Relaxed surfaces of SB2Se (P-3m1)

Miller indices refer to the conventional cell with roughly a = 3.1 Å, c = 13.8 Å. A slab's termination, or an adsorbate's site, needn't be the most stable one. Unless it was free, the lattice is the bulk crystal's, which may come from another functional.

A (0001) slab (4 B, 2 S and 2 Se atoms), relaxed in r2SCAN+rVV10:
8
Lattice="3.1369 0 0 -1.5685 2.7167 0 0 0 24.5548" pbc="T T F"
S 1.568 0.906 6.964
B 0 1.811 7.794
B 0 1.811 9.509
Se 1.568 0.906 10.463
Se 0 1.811 14.092
B 1.568 0.906 15.046
B 1.568 0.906 16.761
S 0 1.811 17.591

A (0001) slab (8 B, 4 S and 4 Se atoms), relaxed in r2SCAN+rVV10 with the first 8 atoms held:
16
Lattice="3.1369 0 0 -1.5685 2.7167 0 0 0 38.6786" pbc="T T F"
Se 0 1.811 14.11
B 1.568 0.906 15.062
B 1.568 0.906 16.776
S 0 1.811 17.605
S 1.568 0.906 21.074
B 0 1.811 21.902
B 0 1.811 23.617
Se 1.568 0.906 24.569
S 1.568 0.906 6.964
B 0 1.811 7.794
B 0 1.811 9.509
Se 1.568 0.906 10.463
Se 0 1.811 28.216
B 1.568 0.906 29.17
B 1.568 0.906 30.885
S 0 1.811 31.715
